Relaxed surfaces of CaPdIn2 (Cmcm)

Miller indices refer to the conventional cell with roughly a = 4.4 Å, b = 10.4 Å, c = 7.8 Å. A slab's termination, or an adsorbate's site, needn't be the most stable one. Unless it was free, the lattice is the bulk crystal's, which may come from another functional.

A (111) slab with H added as an adsorbate (4 Ca, 1 H, 8 In and 4 Pd atoms), relaxed in RPBE with the first 8 atoms held:
17
Lattice="5.8126 0 0 1.7673 9.0334 0 0 0 21.7395" pbc="T T F"
In 1.433 2.803 6.383
Ca 4.248 0.819 6.75
In 4.158 6.858 6.971
Pd 1.269 0.313 7.629
Pd 2.692 4.714 7.956
In 7.141 7.123 8.417
Ca 5.507 4.223 8.981
In 2.596 2.258 9.337
In 5.522 0.943 9.887
Ca 4.338 8.079 10.436
In 2.735 5.098 10.851
Pd 7.171 7.487 11.258
Pd 0.945 2.914 11.554
In 5.664 5.339 12.311
H 2.664 0.151 12.532
Ca 3.773 2.171 12.492
In 0.697 0.407 12.976

A (111) slab with H added as an adsorbate (4 Ca, 1 H, 8 In and 4 Pd atoms), relaxed in RPBE with the first 8 atoms held:
17
Lattice="5.8126 0 0 1.7673 9.0334 0 0 0 21.7395" pbc="T T F"
In 1.433 2.803 6.383
Ca 4.248 0.819 6.75
In 4.158 6.858 6.971
Pd 1.269 0.313 7.629
Pd 2.692 4.714 7.956
In 7.141 7.123 8.417
Ca 5.507 4.223 8.981
In 2.596 2.258 9.337
In 5.533 0.933 9.871
Ca 4.324 8.02 10.252
In 2.662 5.196 10.86
Pd 6.975 7.578 11.488
Pd 1.011 2.816 11.604
In 5.615 5.248 12.244
H 5.75 8.61 12.18
Ca 3.852 2.212 12.443
In 0.914 0.338 12.93

A (111) slab with H added as an adsorbate (4 Ca, 1 H, 8 In and 4 Pd atoms), relaxed in RPBE with the first 8 atoms held:
17
Lattice="5.8126 0 0 1.7673 9.0334 0 0 0 21.7395" pbc="T T F"
In 1.433 2.803 6.383
Ca 4.248 0.819 6.75
In 4.158 6.858 6.971
Pd 1.269 0.313 7.629
Pd 2.692 4.714 7.956
In 7.141 7.123 8.417
Ca 5.507 4.223 8.981
In 2.596 2.258 9.337
In 5.521 0.98 9.896
Ca 4.34 8.027 10.2
In 2.658 5.103 10.825
Pd 7.141 7.568 11.275
Pd 1.002 2.889 11.739
In 5.635 5.454 12.226
Ca 3.882 2.295 12.485
In 1.056 0.208 12.879
H 6.119 2.328 13.232

A (111) slab with CO added as an adsorbate (1 C, 4 Ca, 8 In, 1 O and 4 Pd atoms), relaxed in RPBE with the first 8 atoms held:
18
Lattice="5.8126 0 0 1.7673 9.0334 0 0 0 21.7395" pbc="T T F"
In 1.433 2.803 6.383
Ca 4.248 0.819 6.75
In 4.158 6.858 6.971
Pd 1.269 0.313 7.629
Pd 2.692 4.714 7.956
In 7.141 7.123 8.417
Ca 5.507 4.223 8.981
In 2.596 2.258 9.337
In 5.581 1.034 9.962
Ca 4.32 8.043 10.147
In 2.653 5.113 10.793
Pd 7.069 7.535 11.228
Pd 1.089 2.883 11.905
In 5.509 5.455 12.126
Ca 3.966 2.193 12.492
In 2.78 8.963 12.979
C 1.416 3.029 13.81
O 1.502 3.277 14.955

A (111) slab with CO added as an adsorbate (1 C, 4 Ca, 8 In, 1 O and 4 Pd atoms), relaxed in RPBE with the first 8 atoms held:
18
Lattice="5.8126 0 0 1.7673 9.0334 0 0 0 21.7395" pbc="T T F"
In 1.433 2.803 6.383
Ca 4.248 0.819 6.75
In 4.158 6.858 6.971
Pd 1.269 0.313 7.629
Pd 2.692 4.714 7.956
In 7.141 7.123 8.417
Ca 5.507 4.223 8.981
In 2.596 2.258 9.337
In 5.493 0.973 9.898
Ca 4.352 8.047 10.262
In 2.725 5.147 10.814
Pd 7.158 7.547 11.289
Pd 0.994 2.924 11.58
In 5.686 5.402 12.276
Ca 3.825 2.382 12.561
In 0.837 0.421 12.861
C 3.926 1.339 14.974
O 3.954 0.863 16.019

A (111) slab (4 Ca, 8 In and 4 Pd atoms), relaxed in RPBE with the first 8 atoms held:
16
Lattice="5.8126 0 0 1.7673 9.0334 0 0 0 21.7395" pbc="T T F"
In 1.433 2.803 6.383
Ca 4.248 0.819 6.75
In 4.158 6.858 6.971
Pd 1.269 0.313 7.629
Pd 2.692 4.714 7.956
In 7.141 7.123 8.417
Ca 5.507 4.223 8.981
In 2.596 2.258 9.337
In 5.503 0.972 9.899
Ca 4.355 8.048 10.266
In 2.724 5.151 10.816
Pd 7.168 7.556 11.297
Pd 0.998 2.922 11.61
In 5.684 5.415 12.277
Ca 3.837 2.41 12.5
In 0.838 0.427 12.883
